Relaxed point defects in MgBe4Te5 (I-4m2)

Each is one defect in a periodic cell, named by the atoms that it adds and removes. Nearby atoms may have rearranged, and its site needn't be the most stable one. Unless it was free, the lattice is the bulk crystal's, which may come from another functional.

One Te vacancy (Be36Mg9Te44, charge +2), relaxed in r2SCAN+rVV10:
89
Lattice="12.1905 0 0 0 12.1905 0 6.0953 6.0953 14.7561" pbc="T T T"
Mg 4.088 12.144 -0.001
Mg 12.189 8.13 0.07
Te 4.07 2.033 1.795
Te 8.119 2.03 1.795
Te 4.076 6.106 1.837
Te 8.116 6.105 1.837
Te 4.075 10.143 1.838
Te 8.118 10.146 1.837
Te 12.193 5.99 1.865
Te 12.192 10.267 1.865
Be 6.096 2.031 3.228
Be 2.075 6.1 3.206
Be 6.096 6.105 3.227
Be 10.119 6.101 3.204
Be 6.097 10.149 3.226
Be 2.074 10.154 3.206
Be 10.119 10.154 3.204
Be 2.492 2.03 3.54
Be 9.699 2.029 3.54
Te 2.028 4.079 4.621
Te 6.095 4.064 4.605
Te 10.161 4.079 4.62
Te 2.024 8.128 4.59
Te 6.096 8.128 4.613
Te 10.165 8.128 4.588
Te 2.031 12.172 4.625
Te 6.097 12.189 4.605
Te 10.162 12.172 4.624
Be 12.189 4.045 6.027
Be 4.089 4.068 6.027
Be 8.101 4.069 6.026
Be 4.064 8.127 5.99
Be 8.127 8.128 5.99
Be 12.19 8.128 5.985
Be 4.092 12.187 6.028
Be 8.101 12.187 6.028
Be 12.191 12.21 6.029
Te 4.062 6.102 7.382
Te 8.125 6.102 7.382
Te 12.19 6.093 7.367
Te 4.063 10.153 7.382
Te 8.125 10.154 7.382
Te 12.19 10.163 7.368
Te 4.068 14.223 7.392
Te 8.121 14.224 7.391
Te 12.189 14.224 7.388
Be 6.094 6.091 8.764
Be 10.16 6.084 8.758
Be 14.219 6.085 8.76
Be 6.094 10.166 8.764
Be 10.16 10.171 8.758
Be 14.22 10.171 8.759
Be 6.095 14.223 8.782
Be 10.156 14.223 8.768
Be 14.222 14.224 8.767
Te 6.094 8.128 10.136
Te 10.172 8.127 10.123
Te 14.208 8.128 10.125
Te 10.16 12.2 10.148
Te 14.215 12.202 10.146
Te 10.159 16.246 10.147
Te 14.216 16.246 10.149
Te 6.093 12.19 10.162
Te 6.093 16.257 10.161
Be 8.133 8.129 11.477
Be 12.189 8.13 11.533
Be 16.246 8.129 11.478
Be 8.135 12.21 11.529
Be 12.188 12.197 11.539
Be 16.24 12.21 11.526
Be 8.134 16.24 11.53
Be 16.242 16.237 11.528
Be 12.187 16.254 11.538
Te 8.196 6.121 12.881
Te 12.19 6.102 12.914
Te 16.182 6.118 12.878
Te 8.196 10.138 12.878
Te 16.182 10.14 12.877
Te 12.191 10.157 12.914
Te 12.188 14.226 12.912
Te 8.107 14.225 12.951
Te 16.27 14.223 12.95
Mg 6.093 10.523 14.438
Mg 6.094 17.929 14.441
Mg 10.169 14.221 14.742
Mg 14.208 14.221 14.742
Mg 10.182 10.203 14.753
Mg 14.198 10.202 14.753
Mg 14.196 18.24 14.754

One Te vacancy (Be36Mg9Te44, charge -2), loosely relaxed in r2SCAN+rVV10:
89
Lattice="12.1905 0 0 0 12.1905 0 6.0953 6.0953 14.7561" pbc="T T T"
Mg 12.191 8.122 0.032
Mg 12.174 0.595 0.301
Mg 12.171 3.447 0.321
Te 12.198 5.933 1.743
Te 12.198 10.312 1.74
Te 3.898 2.03 1.832
Te 8.196 2.032 1.818
Te 4.062 6.077 1.801
Te 8.14 6.076 1.802
Te 4.065 10.176 1.798
Te 8.14 10.175 1.796
Be 6.059 2.034 3.037
Be 2.004 6.071 3.174
Be 6.1 6.085 3.171
Be 10.201 6.067 3.171
Be 2.006 10.182 3.17
Be 6.103 10.171 3.169
Be 10.199 10.185 3.167
Be 11.185 2.031 3.441
Be 13.322 2.033 3.462
Te 6.095 4.044 4.545
Te 10.182 8.128 4.549
Te 6.093 12.214 4.543
Te 1.999 4.08 4.607
Te 10.211 4.051 4.576
Te 2.014 8.128 4.554
Te 6.097 8.128 4.562
Te 1.999 12.178 4.604
Te 10.209 12.201 4.571
Be 8.14 4.048 5.922
Be 4.064 4.058 5.938
Be 4.057 8.129 5.949
Be 8.14 8.128 5.944
Be 4.064 12.198 5.936
Be 8.138 12.208 5.92
Be 12.19 4.12 6.017
Be 12.191 8.128 5.976
Be 12.189 12.145 6.011
Te 4.064 6.096 7.347
Te 8.133 6.092 7.339
Te 4.062 10.161 7.347
Te 8.132 10.165 7.337
Te 8.123 14.223 7.346
Te 12.188 6.127 7.41
Te 12.189 10.133 7.405
Te 4.064 14.222 7.35
Te 12.187 14.228 7.381
Be 6.098 6.106 8.748
Be 6.098 10.15 8.746
Be 6.093 14.223 8.75
Be 10.142 6.112 8.775
Be 14.236 6.112 8.772
Be 10.144 10.148 8.77
Be 14.234 10.144 8.772
Be 10.149 14.223 8.76
Be 14.227 14.223 8.762
Te 6.095 8.129 10.149
Te 6.092 12.186 10.139
Te 6.094 16.258 10.141
Te 10.125 8.132 10.176
Te 14.247 8.128 10.177
Te 10.14 12.188 10.156
Te 14.235 12.184 10.155
Te 10.142 16.259 10.155
Te 14.231 16.262 10.154
Be 12.185 8.131 11.537
Be 12.187 12.187 11.534
Be 12.186 16.263 11.537
Be 8.106 8.13 11.616
Be 16.268 8.131 11.612
Be 8.107 12.158 11.58
Be 16.266 12.16 11.578
Be 8.11 16.288 11.577
Be 16.264 16.287 11.575
Te 12.184 6.094 12.907
Te 12.18 10.168 12.906
Te 8.115 14.223 12.922
Te 12.189 14.223 12.915
Te 16.265 14.224 12.923
Te 8.035 6.091 12.978
Te 16.325 6.093 12.972
Te 8.032 10.164 12.985
Te 16.327 10.165 12.979
Mg 10.129 6.166 14.733
Mg 14.234 6.164 14.731
Mg 10.129 10.088 14.736
Mg 14.23 10.092 14.731
Mg 10.15 14.221 14.749
Mg 14.23 14.22 14.75

One Te vacancy (Be36Mg9Te44, charge -3, atomic moments summing to 0.3 μB), loosely relaxed in r2SCAN+rVV10:
89
Lattice="12.1905 0 0 0 12.1905 0 6.0953 6.0953 14.7561" pbc="T T T"
Mg 12.192 8.121 0.046
Mg 12.179 0.642 0.329
Mg 12.165 3.411 0.335
Te 12.198 5.926 1.746
Te 12.201 10.319 1.743
Te 3.875 2.033 1.826
Te 8.164 2.03 1.807
Te 4.062 6.082 1.789
Te 8.137 6.081 1.788
Te 4.066 10.175 1.788
Te 8.138 10.179 1.786
Be 6.039 2.036 3.013
Be 2.013 6.067 3.176
Be 6.098 6.082 3.161
Be 10.193 6.062 3.17
Be 2.012 10.188 3.174
Be 6.104 10.175 3.161
Be 10.193 10.189 3.167
Be 13.309 2.027 3.547
Be 11.228 2.038 3.562
Te 6.089 4.044 4.541
Te 2.015 8.127 4.547
Te 10.182 8.129 4.542
Te 6.092 12.215 4.537
Te 2.007 4.085 4.615
Te 10.197 4.057 4.58
Te 6.098 8.128 4.556
Te 2.01 12.168 4.617
Te 10.201 12.198 4.575
Be 4.063 4.068 5.937
Be 8.139 4.052 5.914
Be 4.055 8.123 5.944
Be 8.142 8.129 5.937
Be 4.068 12.19 5.937
Be 8.138 12.202 5.912
Be 12.184 4.082 5.996
Be 12.192 8.131 5.975
Be 12.187 12.169 5.994
Te 8.127 6.093 7.333
Te 4.069 10.154 7.349
Te 8.127 10.164 7.334
Te 4.062 14.223 7.348
Te 8.124 14.223 7.341
Te 4.069 6.1 7.352
Te 12.189 6.125 7.401
Te 12.192 10.129 7.404
Te 12.191 14.221 7.378
Be 6.092 14.22 8.745
Be 6.101 6.113 8.755
Be 10.143 6.115 8.765
Be 14.234 6.118 8.77
Be 6.101 10.146 8.754
Be 10.145 10.146 8.765
Be 14.233 10.139 8.772
Be 10.16 14.225 8.75
Be 14.217 14.224 8.759
Te 6.093 12.187 10.142
Te 10.139 12.192 10.143
Te 14.232 12.188 10.147
Te 6.093 16.257 10.138
Te 10.139 16.261 10.142
Te 14.232 16.262 10.146
Te 6.099 8.129 10.167
Te 10.123 8.133 10.174
Te 14.252 8.129 10.181
Be 12.186 8.132 11.534
Be 12.183 12.184 11.519
Be 12.184 16.267 11.52
Be 8.11 8.124 11.637
Be 16.27 8.129 11.635
Be 8.117 12.157 11.58
Be 16.258 12.157 11.576
Be 8.117 16.29 11.577
Be 16.256 16.287 11.574
Te 12.183 6.09 12.902
Te 12.179 10.169 12.901
Te 8.114 14.224 12.922
Te 12.192 14.225 12.895
Te 16.275 14.221 12.921
Te 8.043 6.075 12.99
Te 16.335 6.08 12.979
Te 8.03 10.173 12.983
Te 16.33 10.176 12.984
Mg 10.135 6.175 14.734
Mg 14.236 6.173 14.722
Mg 10.127 10.081 14.731
Mg 14.228 10.084 14.727
Mg 10.157 14.224 14.737
Mg 14.23 14.224 14.738

One Mg vacancy (Be36Mg8Te45, charge -2), loosely relaxed in r2SCAN+rVV10:
89
Lattice="12.1905 0 0 0 12.1905 0 6.0953 6.0953 14.7561" pbc="T T T"
Mg 4.041 4.04 -0.001
Mg 8.149 4.04 -0.001
Mg 4.04 8.149 -0.001
Mg 12.189 3.941 0.054
Mg 12.191 8.253 0.053
Te 12.192 1.874 1.754
Te 4.05 2.013 1.826
Te 8.142 2.013 1.825
Te 4.063 6.094 1.817
Te 8.131 6.094 1.814
Te 12.192 6.097 1.78
Te 4.05 10.174 1.827
Te 8.141 10.172 1.825
Te 12.192 10.319 1.753
Be 1.948 2.031 3.155
Be 6.097 2.024 3.173
Be 10.245 2.03 3.154
Be 2.009 6.096 3.188
Be 6.098 6.094 3.192
Be 10.184 6.095 3.188
Be 1.947 10.16 3.154
Be 6.096 10.166 3.174
Be 10.245 10.161 3.154
Te 2.022 4.061 4.579
Te 6.095 4.059 4.589
Te 10.17 4.06 4.579
Te 2.022 8.132 4.579
Te 6.095 8.13 4.588
Te 10.17 8.131 4.579
Te 2.03 12.191 4.596
Te 6.096 12.192 4.596
Te 10.162 12.191 4.597
Be 4.049 4.065 5.973
Be 8.142 4.067 5.972
Be 12.191 4.067 5.978
Be 4.05 8.127 5.973
Be 8.142 8.126 5.971
Be 12.191 8.125 5.979
Be 4.051 12.192 5.979
Be 8.141 12.19 5.978
Be 12.191 12.191 5.979
Te 4.062 6.096 7.37
Te 8.128 6.097 7.37
Te 12.19 6.096 7.376
Te 4.061 10.159 7.379
Te 8.13 10.157 7.377
Te 12.19 10.159 7.383
Te 4.061 14.225 7.378
Te 8.129 14.225 7.375
Te 12.19 14.225 7.383
Be 6.095 6.097 8.773
Be 10.161 6.097 8.774
Be 14.219 6.098 8.774
Be 6.096 10.146 8.776
Be 10.16 10.147 8.782
Be 14.219 10.146 8.782
Be 6.096 14.239 8.775
Be 10.159 14.239 8.781
Be 14.219 14.238 8.781
Te 6.093 8.125 10.158
Te 10.153 8.118 10.173
Te 14.224 8.118 10.176
Te 6.091 12.194 10.156
Te 10.153 12.194 10.165
Te 14.226 12.192 10.165
Te 6.092 16.261 10.157
Te 10.153 16.268 10.174
Te 14.224 16.268 10.173
Be 8.123 8.046 11.6
Be 16.253 8.046 11.601
Be 12.188 8.107 11.566
Be 8.116 12.194 11.579
Be 12.19 12.193 11.561
Be 16.259 12.195 11.582
Be 8.123 16.343 11.598
Be 12.189 16.28 11.564
Be 16.253 16.342 11.599
Te 8.109 10.149 12.928
Te 16.27 10.149 12.929
Te 12.192 10.16 12.939
Te 8.11 14.241 12.927
Te 12.189 14.227 12.937
Te 16.271 14.241 12.93
Te 7.964 6.099 12.999
Te 12.189 6.098 12.971
Te 16.412 6.098 12.999
Mg 10.033 6.095 14.7
Mg 14.344 6.093 14.7
Mg 14.244 14.243 14.754

One Be vacancy (Be35Mg9Te45, charge -2), relaxed in r2SCAN+rVV10:
89
Lattice="12.1905 0 0 0 12.1905 0 6.0953 6.0953 14.7561" pbc="T T T"
Mg 4.082 12.189 0.001
Mg 8.106 12.186 0
Mg 12.19 12.188 0.003
Te 4.055 2.034 1.84
Te 8.14 2.032 1.835
Te 12.19 2.034 1.833
Te 4.058 6.093 1.793
Te 8.134 6.094 1.791
Te 12.192 6.095 1.816
Te 8.14 10.147 1.837
Te 12.192 10.15 1.832
Te 4.054 10.154 1.838
Be 2.033 2.028 3.215
Be 6.099 2.025 3.199
Be 10.159 2.026 3.217
Be 2.043 6.093 3.185
Be 6.097 6.094 3.156
Be 10.15 6.092 3.182
Be 2.034 10.159 3.216
Be 6.097 10.161 3.198
Be 10.161 10.16 3.216
Te 2.03 4.068 4.602
Te 6.095 4.073 4.573
Te 10.162 4.069 4.599
Te 2.03 8.118 4.602
Te 6.1 8.114 4.574
Te 10.16 8.117 4.597
Te 2.029 12.189 4.611
Te 6.094 12.188 4.599
Te 10.169 12.188 4.615
Be 4.074 4.069 5.981
Be 8.117 4.065 5.979
Be 12.19 4.053 6.011
Be 4.077 8.121 5.978
Be 8.119 8.122 5.983
Be 12.189 8.136 6.009
Be 4.069 12.189 6.001
Be 8.123 12.192 5.996
Be 12.195 12.188 6.024
Te 4.06 6.097 7.384
Te 8.127 6.092 7.381
Te 12.191 6.096 7.394
Te 4.071 10.14 7.361
Te 8.12 10.146 7.361
Te 12.19 10.158 7.402
Te 4.068 14.238 7.361
Te 8.119 14.237 7.363
Te 12.189 14.22 7.4
Be 6.094 6.097 8.775
Be 10.155 6.097 8.801
Be 14.223 6.093 8.804
Be 6.095 10.167 8.758
Be 10.131 10.217 8.799
Be 14.25 10.224 8.798
Be 6.093 14.214 8.759
Be 10.131 14.163 8.801
Be 14.247 14.161 8.798
Te 6.09 8.132 10.161
Te 10.161 8.139 10.166
Te 14.219 8.143 10.158
Te 6.093 12.19 10.151
Te 10.172 12.189 10.172
Te 14.207 12.193 10.175
Te 10.158 16.244 10.164
Te 14.22 16.239 10.165
Te 6.092 16.252 10.158
Be 8.161 12.192 11.474
Be 16.217 12.191 11.475
Be 8.134 8.142 11.555
Be 16.239 8.143 11.556
Be 12.192 8.167 11.62
Be 8.134 16.242 11.556
Be 12.189 16.215 11.62
Be 16.243 16.243 11.557
Te 8.127 6.097 12.936
Te 12.189 6.095 12.922
Te 16.253 6.098 12.938
Te 8.133 10.168 12.927
Te 12.19 10.184 12.898
Te 16.248 10.168 12.928
Te 8.135 14.215 12.928
Te 12.193 14.199 12.901
Te 16.243 14.216 12.926
Mg 10.233 10.13 14.704
Mg 14.146 10.129 14.704
Mg 6.095 10.156 14.731
Mg 6.093 14.222 14.728
Mg 10.236 14.249 14.705
Mg 14.142 14.244 14.704

One interstitial Te atom (Be36Mg9Te46, charge -2), loosely relaxed in r2SCAN+rVV10:
91
Lattice="12.1905 0 0 0 12.1905 0 6.0953 6.0953 14.7561" pbc="T T T"
Mg 4.064 4.062 0.002
Mg 4.062 8.164 0.034
Mg 4.062 12.148 0.033
Te 4.065 2.027 1.835
Te 8.13 2.017 1.789
Te 12.188 2.016 1.793
Te 4.064 6.095 1.837
Te 8.131 6.107 1.794
Te 12.19 6.105 1.797
Te 4.061 10.153 1.93
Te 7.914 10.155 2.079
Te 12.401 10.156 2.077
Be 2.02 2.027 3.201
Be 6.11 2.029 3.2
Be 10.158 2.042 3.165
Be 2.021 6.093 3.204
Be 6.109 6.093 3.202
Be 10.16 6.082 3.168
Be 10.159 10.154 3.199
Be 2.121 10.156 3.414
Be 6.002 10.156 3.414
Te 2.024 4.06 4.606
Te 6.102 4.061 4.607
Te 10.158 4.062 4.577
Te 10.158 8.085 4.581
Te 10.158 12.229 4.575
Te 2.064 8.062 4.686
Te 6.064 8.062 4.684
Te 2.06 12.25 4.683
Te 6.067 12.252 4.683
Be 4.063 4.062 6.011
Be 8.145 4.061 5.989
Be 12.172 4.061 5.989
Be 8.15 8.077 5.982
Be 12.166 8.075 5.98
Be 8.153 12.24 5.978
Be 12.163 12.24 5.977
Be 4.065 8.053 6.076
Be 4.064 12.262 6.069
Te 8.198 10.16 7.282
Te 12.119 10.158 7.279
Te 8.132 6.062 7.406
Te 12.185 6.062 7.406
Te 4.065 10.16 7.354
Te 8.128 14.25 7.406
Te 12.182 14.251 7.406
Te 4.064 6.044 7.462
Te 4.064 14.27 7.457
Be 6.192 10.158 8.62
Be 14.125 10.158 8.615
Be 6.109 6.057 8.835
Be 10.158 6.066 8.799
Be 14.207 6.054 8.835
Be 10.159 10.16 8.762
Be 10.155 14.246 8.798
Be 6.107 14.261 8.836
Be 14.207 14.263 8.831
Te 6.178 8.199 10.034
Te 14.138 8.198 10.029
Te 6.174 12.118 10.032
Te 14.142 12.12 10.025
Te 10.157 8.12 10.166
Te 10.157 12.197 10.17
Te 10.155 16.251 10.218
Te 6.072 16.254 10.282
Te 14.24 16.252 10.284
Be 16.253 8.415 11.203
Be 16.252 11.899 11.208
Be 8.115 8.116 11.563
Be 12.2 8.117 11.56
Be 8.112 12.202 11.562
Be 12.204 12.202 11.558
Be 8.116 16.25 11.614
Be 12.195 16.253 11.612
Be 16.252 16.253 11.904
Te 16.25 6.625 12.568
Te 16.249 13.682 12.582
Te 16.258 10.154 12.813
Te 8.123 10.16 12.928
Te 12.194 10.161 12.925
Te 8.082 6.099 12.988
Te 12.232 6.101 12.986
Te 8.084 14.213 12.991
Te 12.231 14.215 12.988
Te 16.253 16.252 14.363
Mg 14.274 10.159 14.7
Mg 18.234 10.158 14.705
Mg 14.409 14.276 14.719
Mg 18.093 14.272 14.718
Mg 14.411 18.228 14.714
Mg 18.092 18.231 14.714

One interstitial Te atom (Be36Mg9Te46, charge -1, atomic moments summing to 0.6 μB), loosely relaxed in r2SCAN+rVV10:
91
Lattice="12.1905 0 0 0 12.1905 0 6.0953 6.0953 14.7561" pbc="T T T"
Mg 4.062 4.102 0.013
Mg 4.063 8.143 0.028
Mg 4.062 12.188 0.015
Mg 8.132 8.143 0.172
Mg 12.185 8.144 0.176
Te 8.15 2.053 1.677
Te 12.167 2.056 1.676
Te 4.065 2.05 1.815
Te 4.064 6.11 1.882
Te 4.064 10.175 1.885
Te 8.038 6.072 2.007
Te 12.281 6.071 2.006
Te 8.046 10.218 1.996
Te 12.273 10.216 1.999
Be 1.989 2.046 3.136
Be 6.14 2.048 3.137
Be 10.159 2.053 3.09
Be 2.08 6.094 3.329
Be 6.05 6.095 3.329
Be 10.16 6.105 3.251
Be 2.073 10.195 3.325
Be 6.057 10.194 3.323
Be 10.159 10.188 3.255
Te 2.039 4.023 4.626
Te 6.091 4.026 4.628
Te 10.158 4.032 4.573
Te 10.157 8.146 4.627
Te 2.041 12.263 4.631
Te 6.085 12.262 4.63
Te 10.157 12.264 4.576
Te 2.058 8.146 4.683
Te 6.07 8.147 4.685
Be 4.064 4.034 6.006
Be 8.15 4.042 5.975
Be 12.168 4.043 5.971
Be 8.139 8.147 6.009
Be 12.178 8.148 6.007
Be 4.063 12.264 6.014
Be 8.147 12.252 5.973
Be 12.168 12.252 5.973
Be 4.063 8.14 6.064
Te 8.168 6.076 7.347
Te 12.146 6.076 7.344
Te 8.166 10.22 7.346
Te 12.149 10.22 7.345
Te 4.066 6.071 7.392
Te 4.064 10.215 7.382
Te 4.063 14.249 7.438
Te 8.128 14.242 7.415
Te 12.182 14.244 7.412
Be 6.149 6.063 8.705
Be 14.169 6.065 8.699
Be 6.144 10.239 8.702
Be 14.172 10.237 8.699
Be 10.157 6.099 8.796
Be 10.157 10.195 8.793
Be 6.095 14.244 8.807
Be 10.156 14.244 8.807
Be 14.218 14.243 8.803
Te 6.215 8.153 9.961
Te 14.101 8.151 9.962
Te 10.155 8.148 10.192
Te 6.114 12.211 10.177
Te 10.155 12.218 10.202
Te 14.199 12.21 10.174
Te 6.107 16.282 10.174
Te 10.157 16.268 10.206
Te 14.205 16.282 10.167
Be 16.253 8.158 10.959
Be 16.252 11.936 11.467
Be 16.251 16.559 11.476
Be 8.098 8.148 11.578
Be 12.212 8.149 11.575
Be 8.123 12.206 11.603
Be 12.189 12.206 11.599
Be 8.119 16.281 11.599
Be 12.196 16.282 11.596
Te 16.256 6.52 12.594
Te 16.252 9.793 12.595
Te 8.079 6.109 12.973
Te 12.234 6.111 12.969
Te 8.079 10.184 12.973
Te 12.236 10.185 12.97
Te 8.06 14.244 12.986
Te 12.255 14.245 12.98
Te 16.257 12.685 13.704
Te 16.255 15.812 13.717
Mg 14.425 10.341 14.666
Mg 18.079 10.339 14.668
Mg 14.425 18.149 14.664
Mg 18.08 18.149 14.668

One interstitial Be atom (Be37Mg9Te45, charge +1, atomic moments summing to 0.5 μB), loosely relaxed in r2SCAN+rVV10:
91
Lattice="12.1905 0 0 0 12.1905 0 6.0953 6.0953 14.7561" pbc="T T T"
Mg 0.016 8.122 0.001
Te 4.062 2.03 1.83
Te 8.129 2.028 1.832
Te 12.197 2.026 1.832
Te 8.13 6.05 1.833
Te 4.051 6.09 1.825
Te 12.205 6.084 1.826
Te 4.049 10.162 1.823
Te 8.127 10.2 1.827
Te 12.204 10.158 1.826
Be 8.113 8.126 3.131
Be 2.035 2.03 3.212
Be 6.081 2.031 3.205
Be 10.178 2.028 3.206
Be 6.03 6.048 3.227
Be 10.226 6.046 3.23
Be 2.033 6.08 3.22
Be 2.032 10.169 3.22
Be 6.032 10.2 3.224
Be 10.222 10.194 3.229
Te 10.168 4.047 4.614
Te 2.036 4.057 4.605
Te 6.092 4.051 4.612
Te 2.03 8.124 4.59
Te 6.057 8.127 4.622
Te 10.196 8.118 4.621
Te 2.032 12.193 4.603
Te 6.09 12.2 4.61
Te 10.165 12.198 4.609
Be 4.055 4.056 5.999
Be 8.13 4.057 5.997
Be 12.206 4.056 6
Be 8.129 8.127 5.992
Be 4.052 12.192 5.996
Be 8.128 12.197 5.993
Be 12.202 12.194 5.998
Be 3.934 8.124 6.063
Be 12.314 8.123 6.064
Te 4.053 6.088 7.386
Te 8.127 6.093 7.368
Te 12.205 6.085 7.389
Te 4.053 10.164 7.386
Te 8.128 10.163 7.366
Te 12.202 10.164 7.385
Te 4.056 14.218 7.382
Te 8.127 14.222 7.384
Te 12.199 14.221 7.384
Be 6.094 6.098 8.76
Be 10.16 6.098 8.758
Be 14.224 6.085 8.788
Be 6.095 10.155 8.759
Be 10.159 10.157 8.757
Be 14.221 10.17 8.785
Be 6.09 14.224 8.764
Be 10.162 14.223 8.764
Be 14.223 14.223 8.778
Te 6.097 8.127 10.143
Te 10.15 8.128 10.141
Te 6.097 12.188 10.143
Te 10.15 12.188 10.143
Te 6.098 16.258 10.146
Te 10.15 16.258 10.143
Te 14.22 8.13 10.155
Te 14.222 12.199 10.169
Te 14.22 16.247 10.172
Be 8.124 8.13 11.538
Be 12.178 8.131 11.525
Be 16.26 8.13 11.529
Be 8.123 12.191 11.54
Be 12.18 12.198 11.531
Be 16.26 12.198 11.536
Be 16.26 16.25 11.536
Be 8.125 16.254 11.542
Be 12.179 16.252 11.533
Te 8.125 6.096 12.913
Te 12.161 6.098 12.903
Te 16.282 6.096 12.906
Te 8.125 10.16 12.916
Te 12.161 10.165 12.906
Te 16.277 10.164 12.911
Te 8.126 14.221 12.921
Te 12.169 14.225 12.921
Te 16.278 14.223 12.927
Mg 10.143 6.102 14.749
Mg 14.22 6.17 14.659
Mg 14.216 10.08 14.665
Mg 14.219 14.222 14.684
Mg 6.109 6.098 14.752
Mg 6.108 10.147 14.753
Mg 10.143 10.15 14.751
Mg 10.145 14.221 14.753

Te in place of one Mg atom (Be36Mg8Te46, charge +1, atomic moments summing to 0.6 μB), loosely relaxed in r2SCAN+rVV10:
90
Lattice="12.1905 0 0 0 12.1905 0 6.0953 6.0953 14.7561" pbc="T T T"
Mg 12.188 3.99 0.039
Mg 4.067 4.07 0.009
Mg 8.118 4.074 0.007
Mg 4.068 8.119 0.009
Mg 8.122 8.121 0.008
Mg 12.191 8.211 0.048
Mg 4.1 12.189 0.067
Mg 8.088 12.193 0.068
Te 4.051 2.041 1.847
Te 8.131 2.045 1.844
Te 4.066 6.095 1.839
Te 8.129 6.097 1.839
Te 12.194 6.094 1.809
Te 4.062 10.147 1.847
Te 8.144 10.148 1.848
Te 12.185 2.08 2.017
Te 12.203 10.099 2.051
Be 6.092 2.035 3.221
Be 2.027 6.096 3.204
Be 6.098 6.096 3.216
Be 10.169 6.098 3.202
Be 6.102 10.159 3.222
Be 2.06 2.027 3.285
Be 10.121 2.027 3.286
Be 2.081 10.164 3.3
Be 10.129 10.163 3.297
Te 2.035 4.082 4.624
Te 6.094 4.068 4.609
Te 10.152 4.085 4.621
Te 2.043 8.105 4.63
Te 6.099 8.126 4.609
Te 10.155 8.105 4.63
Te 6.097 12.193 4.604
Te 10.129 12.193 4.649
Te 2.061 12.195 4.652
Be 4.071 4.067 6.001
Be 8.118 4.065 6.001
Be 12.188 4.06 5.995
Be 4.078 8.125 6.004
Be 8.12 8.126 6.004
Be 12.194 8.135 5.997
Be 4.087 12.193 6.012
Be 8.106 12.193 6.013
Be 12.189 12.193 5.986
Te 4.069 6.095 7.388
Te 8.124 6.095 7.386
Te 12.19 6.097 7.367
Te 4.07 10.161 7.385
Te 8.121 10.162 7.385
Te 12.19 10.177 7.369
Te 4.07 14.225 7.386
Te 8.12 14.224 7.388
Te 12.189 14.212 7.371
Be 10.165 6.095 8.747
Be 14.216 6.1 8.746
Be 10.163 10.189 8.744
Be 14.219 10.192 8.745
Be 10.162 14.195 8.748
Be 14.217 14.198 8.745
Be 6.095 6.094 8.762
Be 6.095 10.181 8.763
Be 6.094 14.207 8.765
Te 6.093 8.141 10.134
Te 10.183 8.148 10.113
Te 14.19 8.151 10.116
Te 6.093 16.245 10.142
Te 10.187 16.237 10.118
Te 14.191 16.24 10.112
Te 6.095 12.194 10.174
Te 10.152 12.191 10.165
Te 14.225 12.196 10.165
Be 8.147 8.231 11.456
Be 12.186 8.155 11.541
Be 16.228 8.243 11.453
Be 12.188 12.195 11.547
Be 8.151 16.156 11.459
Be 12.19 16.233 11.542
Be 16.224 16.166 11.457
Be 8.119 12.193 11.565
Be 16.259 12.2 11.564
Te 8.377 6.1 12.671
Te 15.997 6.114 12.665
Te 12.19 6.098 12.912
Te 8.118 10.152 12.944
Te 12.188 10.164 12.928
Te 16.26 10.16 12.945
Te 8.118 14.234 12.947
Te 12.19 14.224 12.929
Te 16.265 14.243 12.945
Te 6.099 5.996 14.321

Te in place of one Be atom (Be35Mg9Te46, charge +2), loosely relaxed in r2SCAN+rVV10:
90
Lattice="12.1905 0 0 0 12.1905 0 6.0953 6.0953 14.7561" pbc="T T T"
Mg 4.038 12.186 0.012
Mg 8.149 12.183 0.014
Mg 12.189 12.189 0.007
Mg 3.916 4.025 0.111
Mg 8.271 4.026 0.11
Mg 3.908 8.156 0.114
Mg 8.261 8.158 0.11
Te 12.194 2.031 1.828
Te 4.067 6.089 1.84
Te 8.121 6.093 1.842
Te 12.191 6.094 1.813
Te 12.195 10.155 1.828
Te 4.049 1.993 1.879
Te 8.147 1.99 1.881
Te 4.046 10.19 1.881
Te 8.148 10.189 1.887
Be 2.014 2.02 3.23
Be 6.098 2.028 3.22
Be 10.183 2.02 3.231
Be 2.022 6.093 3.205
Be 6.094 6.09 3.214
Be 10.17 6.094 3.203
Be 2.013 10.168 3.233
Be 6.096 10.16 3.223
Be 10.185 10.166 3.232
Te 2.022 4.066 4.59
Te 6.094 4.061 4.591
Te 10.168 4.068 4.59
Te 2.024 8.122 4.592
Te 6.099 8.122 4.587
Te 10.17 8.121 4.591
Te 2.016 12.191 4.624
Te 6.1 12.192 4.609
Te 10.176 12.188 4.622
Be 4.057 4.089 5.953
Be 8.133 4.091 5.953
Be 12.191 4.077 5.971
Be 4.061 8.099 5.952
Be 8.134 8.101 5.953
Be 12.192 8.107 5.971
Be 4.062 12.187 5.972
Be 8.133 12.191 5.975
Be 12.19 12.192 5.997
Te 4.079 10.14 7.344
Te 8.111 10.142 7.343
Te 4.081 14.238 7.336
Te 8.107 14.24 7.341
Te 4.07 6.095 7.358
Te 8.122 6.096 7.358
Te 12.19 6.092 7.366
Te 12.194 10.148 7.362
Te 12.191 14.232 7.369
Be 6.095 6.094 8.745
Be 10.152 6.099 8.722
Be 14.228 6.091 8.721
Be 6.095 10.135 8.746
Be 10.156 10.072 8.689
Be 14.228 10.062 8.692
Be 6.093 14.249 8.746
Be 10.15 14.313 8.692
Be 14.233 14.313 8.69
Te 9.91 12.191 9.958
Te 14.476 12.187 9.952
Te 6.095 8.121 10.137
Te 10.145 8.116 10.137
Te 14.235 8.106 10.137
Te 6.096 12.192 10.107
Te 6.092 16.259 10.142
Te 10.144 16.274 10.135
Te 14.229 16.269 10.139
Be 12.189 8.036 11.45
Be 8.113 8.116 11.535
Be 16.266 8.114 11.534
Be 8.113 16.273 11.534
Be 16.26 16.269 11.535
Be 12.184 16.362 11.454
Be 8.04 12.193 11.578
Be 16.341 12.192 11.577
Te 12.192 12.199 11.762
Te 8.123 6.099 12.919
Te 12.189 6.106 12.931
Te 16.255 6.096 12.918
Te 8.134 10.165 12.896
Te 16.249 10.162 12.896
Te 8.125 14.223 12.896
Te 16.24 14.22 12.897
Te 12.189 9.661 13.241
Te 12.18 14.736 13.245
Mg 18.277 14.225 14.749
Mg 6.096 10.153 14.75
